Relaxed structures: amorphous Si28Te58Se14

A learned potential made each cell by melting and quenching, and DFT then relaxed it at 0 K.

A cell of the glass, with its volume free (14 Se, 28 Si and 58 Te atoms), relaxed in r2SCAN+rVV10:
100
Lattice="15.1738 0 0 0 15.1738 0 0 0 15.1738" pbc="T T T"
Si 6.45 15.094 0.139
Te 12.294 0.209 0.19
Te 3.035 2.729 0.16
Si 10.002 1.236 0.339
Se 9.292 4.992 0.297
Si 12.165 8.982 0.69
Si 11.233 6.099 0.911
Te 5.253 10.521 0.938
Te 2.581 9.705 1.035
Te 13.533 12.369 1
Se 4.585 14.528 1.31
Si 10.003 3.245 1.612
Te 8.632 14.532 1.571
Te 1.243 4.778 1.716
Te 14.291 9.817 1.859
Te 12.358 4.102 2.028
Se 10.708 7.967 2.123
Te 5.469 5.1 2.454
Te 1.48 12.758 2.573
Te 14.675 6.707 2.835
Te 0.996 0.305 3.218
Te 3.95 7.24 3.389
Te 8.545 2.984 3.717
Si 8.047 0.541 3.837
Te 12.101 1 4.039
Te 10.071 12.022 4.175
Te 1.243 3.326 4.322
Te 5.756 0.182 4.784
Se 11.149 5.77 4.788
Si 15.062 5.353 4.935
Si 14.268 15.148 4.891
Te 8.225 8.216 4.958
Si 1.042 12.422 5.035
Te 4.522 3.856 5.393
Se 13.994 12.942 5.382
Se 6.421 11.441 5.474
Si 3.598 6.196 5.642
Si 8.576 10.615 5.678
Te 9.326 14.342 5.71
Si 12.941 4.759 5.842
Se 1.426 10.325 5.883
Si 12.644 2.42 6.07
Si 6.854 13.553 6.235
Si 10.154 7.196 6.311
Te 2.497 13.823 6.571
Te 1.304 6.52 6.674
Se 14.498 1.252 6.808
Te 5.032 7.68 7.048
Te 11.657 9.069 7.001
Te 10.624 2.372 7.552
Si 9.699 10.5 7.748
Si 2.141 11.585 7.701
Te 3.731 2.209 8.021
Se 13.017 5.412 8.025
Te 6.02 3.86 8.123
Se 10.825 12.469 8.12
Te 9.043 6.072 8.268
Te 6.386 13.718 8.682
Si 11.015 4.553 8.805
Te 4.286 10.939 8.819
Te 8.451 0.335 8.954
Te 14.635 8.171 9.349
Se 0.527 11.808 9.323
Te 3.718 6.95 9.368
Te 8.027 9.698 9.448
Te 0.495 3.829 9.841
Te 7.672 2.852 10.207
Si 3.203 9.232 10.323
Te 3.284 0.843 10.417
Si 11.323 12.345 10.393
Si 0.927 9.842 10.46
Te 13.267 13.871 10.672
Te 11.748 9.936 11.013
Te 11.979 1.194 11.193
Te 11.338 4.369 11.269
Te 0.186 6.233 11.253
Si 2.223 2.905 11.407
Te 7.192 5.6 11.541
Si 9.32 10.382 11.55
Te 4.094 4.528 11.843
Te 9.344 12.91 11.819
Te 9.609 6.696 12.244
Te 4.3 9.117 12.581
Te 0.15 10.118 12.864
Te 8.989 1.508 13.232
Te 0.323 0.028 13.298
Si 13.352 1.364 13.338
Si 1.247 2.378 13.482
Te 8.46 9.133 13.504
Se 2.86 12.685 13.741
Te 14.287 3.67 13.831
Si 2.479 10.412 13.775
Se 6.539 13.407 13.785
Si 3.516 5.022 14.209
Te 1.43 6.379 14.431
Te 6.598 2.268 14.501
Se 12.494 7.157 14.454
Te 5.66 6.072 15.031
Te 11.238 11.139 15.002
Si 4.728 12.724 15.037

A cell of the glass, with its volume free (14 Se, 28 Si and 58 Te atoms), relaxed in r2SCAN+rVV10:
100
Lattice="15.269 0 0 0 15.269 0 0 0 15.269" pbc="T T T"
Te 8.589 5.907 0.05
Si 7.27 12.887 0.083
Te 11.259 13.911 0.34
Te 13.729 6.554 0.634
Te 5.083 6.37 0.75
Si 2.39 15.134 1.322
Te 12.254 4.371 1.536
Se 2.032 12.871 1.575
Si 4.233 2.482 1.735
Se 4.577 0.246 1.829
Te 7.55 9.54 1.792
Si 4.188 11.929 1.823
Te 6.531 3.328 2.168
Te 3.315 9.588 2.22
Si 5.464 8.222 2.355
Te 7.841 13.69 2.398
Te 11.376 10.979 2.596
Te 14.006 11.766 2.629
Te 0.872 1.163 2.917
Te 1.253 4.929 3.237
Te 14.151 7.776 3.218
Si 2.675 2.868 3.437
Se 12.473 15.075 3.594
Te 10.15 7.145 3.822
Si 11.978 8.844 3.78
Te 5.674 12.57 3.756
Se 9.455 2.188 3.947
Si 8.191 8.775 4.107
Te 6.122 7.486 4.722
Si 11.453 1.346 4.761
Te 2.796 6.531 4.865
Te 2.318 13.377 5.074
Te 13.293 2.977 5.177
Si 14.184 11.61 5.152
Se 3.725 2.693 5.49
Se 6.68 0.365 5.824
Te 1.279 10.97 5.755
Te 9.168 10.389 5.861
Si 8.517 1.753 5.984
Te 13.169 9.394 5.969
Te 13.445 13.753 6.261
Te 11.989 5.071 6.411
Si 2.966 4.601 6.52
Te 9.765 13.386 6.484
Te 10.574 0.762 7.197
Te 7.83 3.802 7.232
Te 0.658 4.114 7.371
Si 7.493 14.159 7.39
Te 3.031 14.638 7.489
Te 5.898 12.224 7.78
Si 7.676 10.44 7.929
Te 0.228 6.736 8.113
Te 9.203 7.129 8.156
Te 4.398 5.192 8.513
Te 6.692 8.197 8.529
Te 13.529 12.422 8.754
Te 12.073 4.465 9.096
Te 0.392 0.803 9.262
Si 6.965 2.54 9.277
Te 2.673 10.509 9.273
Si 2.347 12.998 9.307
Te 4.424 2.581 9.389
Se 9.28 10.937 9.504
Te 7.783 0.158 9.603
Se 12.265 9.133 9.677
Si 0.167 13.625 9.827
Si 10.024 8.791 9.878
Si 14.063 5.823 9.967
Te 13.462 1.529 10.858
Si 13.151 7.615 11.127
Te 7.927 3.92 11.16
Se 3.08 7.521 11.162
Te 3.794 13.716 11.232
Si 3.832 11.197 11.473
Te 11.062 13.694 11.473
Te 0.233 4.71 11.745
Te 6.136 10.428 11.746
Te 9.245 7.925 12.13
Se 14.884 8.752 12.059
Si 1.122 7.01 12.258
Te 15.138 13.232 12.318
Si 13.178 14.806 12.369
Si 11.512 6.997 12.713
Se 11.729 4.737 12.928
Te 5.86 3.448 13.09
Si 3.374 8.472 13.243
Se 2.506 10.59 13.265
Si 9.788 13.565 13.604
Te 7.519 14.726 13.633
Te 5.769 8.336 13.927
Te 2.039 0.65 14.204
Se 1.932 7.108 14.411
Te 9.001 11.283 14.352
Te 12.96 0.599 14.649
Te 9.539 2.143 14.924
Te 2.97 3.194 14.904
Si 10.583 4.413 14.904
Te 11.724 8.247 14.903
Se 5.117 12.222 15.032
Si 7.471 3.63 15.076

A cell of the glass, with its volume free (14 Se, 28 Si and 58 Te atoms), relaxed in r2SCAN+rVV10:
100
Lattice="15.3507 0 0 0 15.3507 0 0 0 15.3507" pbc="T T T"
Te 11.006 0.182 0.022
Te 1.042 0.627 0.014
Si 10.428 13.112 0.283
Te 2.612 6.238 0.791
Si 11.471 9.438 0.871
Te 13.476 7.889 0.965
Te 14.452 4.285 1.062
Te 3.531 3.662 1.242
Si 4.35 12.462 1.616
Te 6.46 6.518 1.699
Te 5.009 10.087 1.848
Si 7.864 12.309 1.984
Si 1.32 11.01 2.224
Se 2.339 13.006 2.612
Se 7.081 2.798 2.735
Si 5.464 4.443 2.698
Te 9.989 13.481 2.744
Te 6.075 13.903 2.743
Te 14.24 11.331 2.848
Te 7.87 9.942 2.875
Te 9.44 6.197 3.103
Te 10.782 9.765 3.238
Se 10.479 2.422 3.342
Si 14.312 3.317 3.324
Te 12.974 15.187 3.442
Se 1.982 9.473 3.815
Te 0.027 1.094 3.903
Si 8.787 3.892 3.876
Te 0.626 4.931 4.313
Si 12.203 3.517 4.407
Te 3.529 0.811 4.61
Si 0.014 10.165 4.746
Se 4.771 4.901 4.842
Te 11.511 5.878 4.943
Se 14.121 8.392 5.548
Te 6.016 1.024 5.563
Si 12.202 0.225 5.824
Se 9.926 15.295 5.996
Si 6.126 3.571 6.101
Se 8.364 3.981 6.165
Te 9.109 8.697 6.439
Te 12.508 11.589 6.53
Te 12.542 2.57 6.736
Te 0.904 3.516 6.736
Si 15.024 11.42 6.678
Te 6.542 7.764 7.03
Se 2.089 7.178 7.149
Te 0.295 13.818 7.13
Si 13.129 13.94 7.199
Si 0.045 8.191 7.427
Te 9.081 12.165 7.486
Si 9.916 14.424 8.145
Te 5.981 0.098 8.34
Se 2.641 0.842 8.288
Si 3 3.106 8.333
Si 0.939 5.562 8.293
Te 5.258 4.176 8.38
Se 0.448 10.184 8.462
Se 14.317 6.624 8.714
Te 10.357 8.585 8.874
Si 8.277 0.253 9.295
Te 12.093 14.613 9.407
Si 6.514 8.279 9.478
Si 9.299 10.772 9.614
Te 8.951 2.582 10.119
Te 4.19 7.671 10.202
Te 1.964 4.363 10.273
Te 13.75 3.294 10.401
Te 6.868 10.601 10.362
Si 2.559 0.075 10.491
Te 3.811 13.208 10.48
Te 13.005 11.073 10.66
Te 7.87 6.678 10.918
Te 11.506 4.668 11.018
Te 0.184 15.088 11.238
Te 7.711 14.497 11.502
Te 1.941 11.53 11.635
Te 10.477 11.476 11.724
Si 5.685 7.007 12.145
Te 3.426 1.745 12.16
Si 8.998 1.23 12.262
Te 14.157 9.396 12.438
Te 12.996 6.735 12.458
Te 11.446 0.901 12.767
Si 0.994 1.396 12.947
Te 14.706 3.296 13.046
Se 5.102 5.149 13.355
Te 8.874 4.696 13.864
Te 5.541 8.809 13.93
Si 2.068 12.207 14.087
Te 7.746 2.243 14.189
Te 4.29 13.276 14.534
Si 11.826 6.794 14.777
Te 8.186 12.289 14.806
Te 15.337 13.533 14.84
Se 10.021 8.203 14.894
Te 12.269 11.525 14.968
Si 4.871 6.67 15.061
Te 11.397 4.374 15.27
Te 1.668 9.99 15.267

A cell of the glass, with its volume free (14 Se, 28 Si and 58 Te atoms), relaxed in r2SCAN+rVV10:
100
Lattice="15.3417 0 0 0 15.3417 0 0 0 15.3417" pbc="T T T"
Te 3.537 8.866 0.023
Te 6.356 1.113 0.166
Te 2.705 15.053 0.41
Si 8.4 7.472 0.511
Te 11.978 3.932 0.702
Si 4.064 1.801 0.894
Te 5.853 12.563 1.024
Te 12.427 6.663 1.07
Te 1.512 10.467 1.211
Se 9.327 14.077 1.198
Si 6.986 10.364 1.491
Te 12.843 0.264 1.839
Te 6.406 6.606 1.839
Si 5.264 8.852 1.874
Te 0.019 3.003 2.229
Te 12.276 11.502 2.255
Te 10.044 7.056 2.384
Si 11.18 13.808 2.497
Te 2.132 6.301 2.626
Si 7.732 13.169 2.586
Te 14.75 12.569 2.831
Te 3.979 2.334 3.37
Si 1.969 3.917 3.524
Te 8.44 10.928 3.502
Te 9.608 2.424 3.651
Te 4.362 9.531 4.118
Te 6.761 14.793 4.268
Si 14.468 3.326 4.587
Si 3.145 7.406 4.658
Te 15.06 8.988 4.678
Te 12.62 5.045 4.916
Si 8.97 0.405 4.995
Si 15.316 11.458 5.029
Te 10.693 13.885 4.97
Te 4.527 5.424 5.331
Si 11.342 2.947 5.426
Se 2.091 12.272 5.43
Te 13.285 1.295 5.508
Se 1.094 3.874 5.652
Te 1.528 8.048 6.499
Te 3.569 0.234 6.842
Se 14.188 12.365 6.823
Se 0.995 0.267 6.909
Te 7.578 6.978 7.05
Si 0.886 13.341 7.068
Te 11.084 10.472 7.198
Te 8.619 0.922 7.431
Te 10.149 3.237 7.615
Si 5.547 5.663 7.612
Te 4.599 11.506 7.942
Se 5.754 3.405 8.071
Te 14.68 6.106 8.708
Se 8.122 11.372 8.715
Te 11.483 13.214 8.701
Si 3.928 13.872 8.679
Te 11.173 6.709 8.927
Si 11.813 9.165 9.16
Si 8.686 6.851 9.311
Te 1.97 3.226 9.408
Se 4.355 6.328 9.463
Te 14.354 8.995 9.485
Te 1.726 12.767 9.529
Si 4.364 4.058 9.762
Si 6.231 11.965 9.827
Te 11.722 0.387 10.182
Si 9.798 12.026 10.166
Te 5.876 14.469 10.163
Se 8.142 4.957 10.521
Se 7.723 8.409 10.698
Te 14.177 11.67 10.836
Si 14.457 5.638 11.103
Te 0.431 14.762 11.08
Te 2.712 0.927 11.345
Te 10.873 10.094 11.339
Se 5.365 3.003 11.586
Te 12.332 4.46 11.846
Te 1.183 4.309 11.891
Si 7.559 6.581 12.029
Te 5.93 10.886 12.097
Te 8.878 13.357 12.125
Te 1.532 8.572 12.312
Si 10.963 14.783 12.302
Si 14.813 7.172 12.839
Si 15.12 10.381 12.787
Te 3.434 11.844 12.884
Te 5.254 6.674 13.057
Te 4.136 14.524 13.359
Si 5.321 4.226 13.568
Se 12.491 13.638 13.65
Te 10.441 1.395 13.841
Te 9.304 6.205 13.844
Te 13.314 8.926 13.838
Te 14.632 1.612 13.901
Si 13.494 3.902 14.003
Se 15.176 5.485 14.477
Te 0.625 12.113 14.474
Si 12.569 0.327 14.688
Te 7.464 3.58 14.775
Te 3.274 3.841 14.974
Se 8.169 9.592 15.023

A cell of the glass, with its volume free (14 Se, 28 Si and 58 Te atoms), relaxed in r2SCAN+rVV10:
100
Lattice="15.2905 0 0 0 15.2905 0 0 0 15.2905" pbc="T T T"
Te 10.242 2.045 0.281
Te 1.015 11.6 0.266
Te 12.834 4.694 0.353
Se 3.862 8.88 0.541
Se 8.858 5.743 0.576
Si 14.224 10.253 0.761
Si 8.72 8.017 0.905
Si 8.239 0.826 1.14
Te 14.978 7.891 1.344
Te 8.041 13.614 1.474
Si 10.927 5.865 1.631
Si 14.279 14.971 1.718
Te 11.025 8.398 1.842
Te 0.318 1.721 2.11
Se 4.965 5.57 2.129
Si 5.163 7.875 2.127
Se 7.256 8.644 2.572
Te 13.179 11.374 2.741
Te 0.375 12.864 2.716
Te 3.625 12.872 2.88
Se 12.291 14.877 2.856
Te 5.505 15.051 3.026
Te 7.84 1.934 3.386
Te 13.183 3.539 3.386
Te 10.705 4.791 3.897
Te 9.344 13.18 3.984
Si 3.873 6.006 4.1
Te 3.818 8.519 4.141
Te 1.66 4.799 4.211
Si 12.884 1.195 4.354
Si 8.942 0.213 4.935
Te 3.788 1.028 4.942
Te 15.288 0.736 5.101
Te 15.269 8.47 5.355
Te 3.278 13.61 5.623
Te 5.318 5.344 6.077
Te 11.084 1.052 6.153
Te 11.481 10.122 6.21
Te 11.422 12.915 6.518
Te 6.319 2.324 6.643
Se 7.434 15.232 6.609
Si 1.504 5.156 6.723
Te 8.073 7.791 6.938
Te 12.658 6.032 6.971
Te 3.205 10.57 7.104
Si 15.069 6.709 7.176
Te 8.849 3.647 7.358
Si 0.828 9.66 7.409
Te 3.392 6.613 7.602
Te 14.792 15.212 7.776
Si 9.717 9.46 7.909
Se 1.881 3.28 7.995
Se 8.438 11.316 8.445
Te 15.041 11.74 8.377
Si 8.267 5.777 8.523
Te 2.834 14.642 8.621
Te 14.902 2.468 8.836
Si 2.214 12.164 8.824
Si 10.203 12.724 8.775
Se 0.554 7.967 8.969
Te 12.078 4.676 9.294
Se 9.454 14.816 9.315
Te 5.482 14.182 9.573
Te 6.252 5.137 9.93
Si 10.137 6.21 9.922
Te 11.053 8.551 9.854
Te 11.534 11.78 10.725
Te 6.806 8.889 10.8
Te 3.035 11.283 11.049
Te 12.963 14.13 10.962
Te 0.889 5.053 11.175
Si 10.693 15.119 11.228
Te 3.396 1.859 11.419
Se 10.817 2.087 11.596
Si 4.477 13.24 11.677
Si 7.164 6.572 11.771
Se 0.93 14.059 11.961
Te 3.04 7.944 12.14
Te 9.496 5.722 12.289
Si 2.988 14.905 12.546
Si 1.543 3.107 12.62
Te 7.172 2.314 12.77
Te 0.005 9.638 12.898
Se 14.811 2.115 13.045
Si 6.49 9.841 13.11
Se 9.588 14.391 13.081
Si 9.433 1.392 13.284
Si 1.555 6.232 13.314
Te 6.094 12.346 13.419
Te 12.783 6.447 13.48
Si 0.232 0.058 13.717
Si 4.848 8.334 13.865
Te 5.985 6.094 13.957
Te 12.82 10.372 13.966
Si 15.006 7.417 14.164
Te 8.754 9.64 14.262
Te 2.397 4.302 14.695
Te 13.456 14.37 14.731
Te 2.435 0.154 14.985
Te 6.09 1.214 15.114

A cell of the glass, with its volume free (14 Se, 28 Si and 58 Te atoms), relaxed in r2SCAN+rVV10:
100
Lattice="15.2131 0 0 0 15.2131 0 0 0 15.2131" pbc="T T T"
Te 7.157 7.793 0.156
Se 9.523 2.364 0.495
Si 10.006 4.655 0.479
Si 7.762 5.379 0.519
Te 14.718 1.677 0.805
Si 10.365 10.24 0.867
Te 2.951 4.212 1.022
Te 2.701 9.082 1.053
Se 9.253 12.201 1.332
Te 5.594 11.879 1.514
Te 12.676 10.201 1.939
Te 9.251 8.294 1.951
Te 11.997 0.315 2.052
Se 1.8 12.834 2.236
Te 11.668 5.192 2.284
Si 3.334 11.144 2.356
Te 5.598 14.487 2.365
Te 0.118 6.629 2.703
Si 9.046 2.266 2.765
Te 6.765 5.121 2.827
Se 6.813 2.545 3.15
Si 1.49 4.533 3.053
Te 13.61 13.762 3.439
Te 0.282 2.368 3.499
Te 9.663 15.19 3.638
Si 10.432 3.783 3.934
Te 6.505 10.463 4.656
Si 1.062 7.523 4.842
Te 3.602 7.492 4.846
Te 6.846 14.305 4.847
Te 3.304 10.584 4.899
Te 0.411 9.934 4.97
Te 10.761 11.701 5.004
Te 3.022 4.63 5.055
Te 12.288 2.767 5.284
Te 2.931 15.149 5.448
Te 9.085 4.726 5.848
Te 11.912 9.246 5.804
Te 12.927 13.827 6.109
Si 5.221 0.316 6.432
Te 0.339 5.555 6.396
Te 5.93 2.729 6.659
Si 7.561 10.381 6.883
Te 14.585 0.766 7.005
Si 10.484 2.986 7.038
Te 12.92 6.413 7.151
Te 9.191 12.316 7.197
Te 8.651 8.139 7.306
Se 9.404 1.016 7.525
Si 1.535 14.778 7.553
Te 0.736 12.414 7.902
Te 12.485 10.214 8.381
Te 5.676 14.368 8.623
Te 1.198 2.906 8.692
Te 0.965 8.064 8.816
Si 13.661 8.044 8.918
Se 6.348 10.555 8.854
Si 5.192 3.138 9.036
Si 7.098 8.426 9.232
Te 11.416 3.565 9.297
Te 3.239 4.719 9.299
Te 2.888 11.505 9.422
Si 2.2 0.721 9.483
Se 5.103 7.269 9.466
Si 10.409 1.288 9.564
Si 4.509 1.029 9.865
Se 7.061 4.086 10.035
Te 12.052 14.626 10.086
Si 1.3 9.887 10.536
Te 8.812 12.307 10.865
Si 6.309 6.058 10.995
Te 14.268 5.135 11.218
Te 12.791 7.505 11.211
Te 8.251 7.642 11.334
Se 8.988 1.091 11.358
Te 14.484 11.162 11.386
Te 1.064 14.726 11.393
Si 10.103 14.321 11.647
Te 4.961 0.733 12.31
Te 2.483 8.608 12.365
Te 1.688 3.283 12.635
Si 2.513 0.888 12.917
Te 4.98 5.729 13.127
Te 7.149 12.404 13.088
Si 13.177 4.414 13.396
Te 10.872 5.478 13.471
Te 12.988 1.943 13.661
Se 10.436 10.303 13.796
Se 3.089 12.244 13.759
Si 14.917 10.813 13.868
Se 10.638 14.131 13.856
Te 6.712 3.803 14.065
Si 1.99 10.281 14.15
Si 9.356 12.275 14.274
Te 14.489 13.188 14.677
Te 13.65 8.886 14.947
Si 0.888 3.651 14.963
Se 14.589 5.361 14.964
Se 2.595 0.307 15.168
Si 1.756 13.38 15.209
